Relaxed structures from a DFT study of the aqueous equilibrium [Cd(NO3)(H2O)5]⁺ + NO3⁻ ⇌ [Cd(NO3)2(H2O)4] + H2O; ligand, in any protonation state: nitrate

They can include metastable forms and fragments. Learned potentials proposed many of the starting structures.

A dissolved species (1 Cd, 6 H, 2 N and 9 O atoms, singlet), relaxed in B3LYP-D4 in a continuum of water:
18
pbc="F F F"
Cd 0.026 -0.057 0.013
O -1.701 -1.544 0.854
N -1.055 -1.941 1.866
O 0.104 -1.468 2.037
O -1.537 -2.755 2.651
O -1.588 0.587 -1.702
N -0.824 1.404 -2.29
O 0.339 1.555 -1.819
O -1.198 2.026 -3.284
O 0.716 -1.82 -1.323
O -0.828 1.665 1.31
O 2.255 0.381 0.501
H 1.4 -1.545 -1.957
H 2.523 1.285 0.264
H -0.474 2.531 1.048
H -0.594 1.567 2.248
H -0.007 -2.172 -1.867
H 2.444 0.302 1.451

A dissolved species (1 Cd, 8 H, 2 N and 10 O atoms, singlet), relaxed in B3LYP-D4 in a continuum of water:
21
pbc="F F F"
Cd 0.189 0.09 0.294
O -0.372 0.158 -2.106
N -1.084 -0.647 -2.768
O -1.215 -1.832 -2.378
O -1.645 -0.261 -3.803
O 0.829 -0.927 2.543
N 0.898 0.194 3.11
O 0.64 1.219 2.413
O 1.206 0.299 4.299
O 2.434 0.42 -0.218
O -2.052 -0.262 0.827
O -0.38 2.326 -0.177
O 0.431 -2.159 -0.237
H -0.174 -2.242 -1.014
H 2.704 1.345 -0.095
H 2.619 0.226 -1.152
H -2.622 0.42 0.436
H -2.374 -1.101 0.46
H 0.224 2.96 0.243
H -0.322 2.509 -1.129
H 0.065 -2.736 0.452

A dissolved species (1 Cd, 10 H, 2 N and 11 O atoms, singlet), relaxed in B3LYP-D4 in a continuum of water:
24
pbc="F F F"
Cd -0.009 0.08 0.014
O -0.21 -1.682 -1.77
N -0.912 -1.623 -2.814
O -1.604 -0.594 -3.04
O -0.919 -2.571 -3.609
O 1.384 -1.94 0.452
N 2.145 -2.127 1.44
O 2.825 -3.158 1.507
O 2.204 -1.26 2.351
O 0.221 1.3 -1.987
O -0.497 -0.444 2.256
O 2.1 0.984 0.574
O -0.612 2.343 0.774
O -2.333 -0.101 -0.341
H -0.474 0.914 -2.558
H -2.818 0.692 -0.061
H 2.361 0.486 1.373
H -0.45 2.459 1.724
H 0.389 -0.646 2.62
H -0.813 0.332 2.747
H 2.019 1.909 0.857
H -2.405 -0.125 -1.317
H -1.554 2.545 0.659
H -0.036 2.226 -1.85

A dissolved species (1 Cd, 4 H, 2 N and 8 O atoms, singlet), relaxed in B3LYP-D4 in a continuum of water:
15
pbc="F F F"
Cd -0.056 0.124 -0.169
O -1.113 -0.374 1.963
N -1.769 -1.347 1.494
O -2.521 -2.015 2.193
O -1.616 -1.604 0.259
O 1.96 1.062 0.638
N 2.565 -0.042 0.811
O 1.931 -1.095 0.517
O 3.71 -0.077 1.244
O -1.153 2.093 -0.468
O 0.177 -0.283 -2.392
H -1.52 2.447 0.36
H -1.912 2.012 -1.071
H 0.844 0.289 -2.807
H 0.472 -1.192 -2.573

A dissolved species with 12 outer waters (1 Cd, 32 H, 2 N and 22 O atoms, singlet), relaxed in B3LYP-D4 in a continuum of water:
57
pbc="F F F"
Cd 0.872 -0.364 -0.006
O 0.304 -0.102 -2.566
N -0.69 -0.681 -3.078
O -0.802 -1.924 -2.978
O -1.557 -0.015 -3.671
O 1.628 -1.632 2.081
N 1.78 -0.612 2.809
O 1.585 0.512 2.272
O 2.104 -0.711 3.992
O 3.071 0.092 -0.474
O -1.204 -0.577 0.832
O 0.401 1.926 -0.274
O 1.019 -2.488 -0.903
H 0.421 -2.483 -1.68
H 3.17 1.072 -0.422
H 3.209 -0.15 -1.424
H -1.843 0.07 0.444
H -1.611 -1.486 0.76
H 1.278 2.375 -0.375
H -0.132 2.127 -1.078
H 0.7 -3.226 -0.324
O 2.941 2.847 -0.266
H 3.294 3.436 -0.949
H 3.015 3.341 0.595
O -3.348 -2.702 -1.834
H -3.819 -1.864 -1.609
H -2.561 -2.429 -2.343
O -2.268 -3.023 0.68
H -2.648 -3.019 -0.232
H -1.496 -3.63 0.647
O -1.237 3.043 1.636
H -0.61 2.702 0.951
H -1.405 3.964 1.386
O 3.011 4.09 2.132
H 2.89 5.051 2.078
H 2.223 3.755 2.634
O -1.467 2.402 -2.247
H -1.499 1.701 -2.933
H -1.689 3.234 -2.69
O 0.904 2.954 3.467
H 1.181 2.041 3.248
H 0.095 3.076 2.92
O 1.34 -4.227 3.041
H 0.748 -4.254 3.808
H 1.498 -3.272 2.875
O 0.076 -4.516 0.657
H 0.513 -4.523 1.547
H 0.15 -5.417 0.309
O 3.032 -0.724 -3.07
H 2.063 -0.592 -3.085
H 3.379 -0.12 -3.744
O -2.867 1.403 -0.089
H -2.44 1.79 -0.889
H -2.599 2.001 0.637
O -4.714 -0.464 -0.968
H -4.122 0.238 -0.614
H -5.268 -0.017 -1.625

A dissolved species with 12 outer waters (1 Cd, 30 H, 2 N and 21 O atoms, singlet), relaxed in B3LYP-D4 in a continuum of water:
54
pbc="F F F"
Cd -0.287 -0.196 -0.204
O -2.437 -1.192 0.535
N -2.017 -1.686 1.612
O -0.831 -1.431 1.956
O -2.74 -2.403 2.314
O -1.471 0.06 -2.298
N -0.613 0.762 -2.903
O 0.411 1.117 -2.269
O -0.779 1.081 -4.087
O 0.372 -2.236 -0.96
O -0.797 1.774 0.784
O 1.879 0.003 0.623
H 1.109 -2.52 -0.371
H 1.85 0.589 1.416
H -0.147 1.934 1.51
H -1.724 1.87 1.149
H 0.763 -2.157 -1.879
H 2.17 -0.904 0.894
O 1.416 -2.021 -3.397
H 0.736 -1.853 -4.089
H 2.041 -1.259 -3.447
O 0.038 3.761 -0.977
H 0.249 3.226 -1.76
H -0.354 3.101 -0.36
O 3.19 0.093 -3.537
H 3.327 0.548 -2.671
H 4.07 -0.214 -3.8
O 0.809 -3.406 3.086
H 0.13 -2.733 2.865
H 1.136 -3.154 3.963
O 2.335 -2.633 0.974
H 1.895 -2.993 1.786
H 3.192 -3.08 0.901
O 2.515 3.629 0.308
H 2.949 2.917 -0.212
H 1.666 3.784 -0.169
O -0.511 -1.512 -5.375
H -1.301 -2.061 -5.252
H -0.796 -0.612 -5.127
O -3.303 2.088 1.551
H -3.673 1.542 2.294
H -3.496 3.007 1.789
O 3.522 1.349 -1.081
H 4.441 1.21 -0.806
H 2.981 0.789 -0.47
O 1.454 2.102 2.285
H 1.905 2.747 1.676
H 1.662 2.374 3.191
O -4.382 0.593 3.54
H -4.816 -0.193 3.126
H -3.714 0.223 4.137
O -5.453 -1.598 2.252
H -5.987 -2.179 2.814
H -4.587 -2.049 2.172
